Relaxed surfaces of Cu2CdGeTe3Se (Cm)

Miller indices refer to the conventional cell with roughly a = 8.7 Å, b = 8.7 Å, c = 7.3 Å, beta = 125.9°. A slab's termination, or an adsorbate's site, needn't be the most stable one. Unless it was free, the lattice is the bulk crystal's, which may come from another functional.

A (221) slab (5 Cd, 10 Cu, 5 Ge, 5 Se and 15 Te atoms), relaxed in r2SCAN with the first 8 atoms held:
40
Lattice="6.1006 0 0 0.1608 16.9021 0 0 0 23.1677" pbc="T T F"
Te 6.068 5.213 11.449
Cu 4.556 7.313 11.503
Ge 4.68 3.013 11.58
Te 0.234 9.215 11.62
Te 0.235 13.797 11.579
Cu 4.802 15.882 11.618
Se 6.018 1 11.718
Cd 4.655 11.526 11.669
Te 0.041 0.729 7.055
Te 0.387 4.846 7.051
Te 0.323 9.385 7.287
Se 0.197 13.502 7.356
Cu 5.183 2.877 7.873
Ge 5.203 15.48 7.894
Cd 5.101 6.973 8.021
Cu 5.254 11.511 7.997
Cu 1.497 5.249 9.326
Te 3.12 11.538 9.306
Te 3.207 3.257 9.407
Ge 1.753 9.29 9.441
Cu 1.51 13.551 9.372
Cd 1.49 1.045 9.52
Se 2.989 7.199 9.639
Te 3.267 15.489 9.569
Te 3.086 15.926 13.567
Te 3.156 7.554 13.656
Ge 1.806 13.622 13.711
Cu 1.239 1.024 13.8
Te 3.201 2.833 13.763
Cd 1.59 5.123 13.759
Cu 1.564 9.604 13.804
Se 3.057 11.523 13.815
Cu 5.019 11.62 15.08
Cd 5.364 16.131 15.248
Cu 5.173 3.34 15.275
Ge 5.146 7.412 15.251
Se 6.08 5.387 15.942
Te 0.129 9.593 15.949
Te 0.341 13.572 15.851
Te 0.394 1.429 16.177

A (221) slab (8 Cd, 16 Cu, 8 Ge, 8 Se and 24 Te atoms), relaxed in r2SCAN with the first 22 atoms held:
64
Lattice="6.1006 0 0 0.1608 16.9021 0 0 0 29.5567" pbc="T T F"
Te 0.234 9.215 11.62
Cu 4.802 15.882 11.618
Se 6.018 1 11.718
Cd 4.655 11.526 11.669
Cu 1.44 1.046 13.633
Te 3.114 15.848 13.579
Te 3.219 2.948 13.75
Te 3.22 7.53 13.709
Cu 1.686 9.615 13.748
Ge 1.726 13.648 13.71
Cd 1.539 5.259 13.799
Se 3.064 11.635 13.848
Te 6.099 9.58 15.709
Te 0.105 1.262 15.839
Ge 4.711 7.38 15.84
Cu 4.586 11.681 15.763
Cu 4.671 3.347 15.878
Te 0.264 13.583 15.88
Cd 4.685 15.893 15.928
Se 6.049 5.367 15.978
Te 2.983 3.313 17.838
Cu 1.471 5.413 17.892
Te 0.036 0.734 7.041
Te 0.382 4.861 7.053
Te 0.32 9.392 7.267
Se 0.186 13.508 7.367
Cu 5.189 2.883 7.868
Ge 5.197 15.49 7.895
Cd 5.095 6.993 8.027
Cu 5.242 11.509 7.99
Cu 1.522 5.276 9.306
Te 3.113 11.541 9.308
Te 3.205 3.263 9.392
Ge 1.733 9.301 9.436
Cu 1.521 13.561 9.368
Cd 1.471 1.06 9.511
Te 3.258 15.512 9.572
Se 2.995 7.222 9.653
Te 6.113 5.232 11.427
Cu 4.574 7.301 11.509
Ge 4.671 3.042 11.564
Te 0.22 13.814 11.566
Te 3.257 11.931 17.937
Ge 1.601 1.072 17.987
Te 3.218 7.306 18.016
Cd 1.603 9.653 18.031
Cu 1.693 13.991 18.016
Se 3.124 15.956 18.132
Te 0.056 5.637 20.033
Te 6.097 14 19.951
Ge 4.806 11.702 20.078
Te 0.108 0.912 20.157
Cd 4.608 3.208 20.151
Cu 4.582 7.699 20.18
Se 6.073 9.613 20.169
Cu 4.414 15.993 20.211
Cu 1.919 9.711 21.455
Ge 2.051 5.495 21.626
Cd 2.281 14.212 21.619
Cu 2.081 1.42 21.667
Te 3.352 11.652 22.227
Se 2.99 3.47 22.322
Te 3.132 7.681 22.315
Te 3.561 16.415 22.578
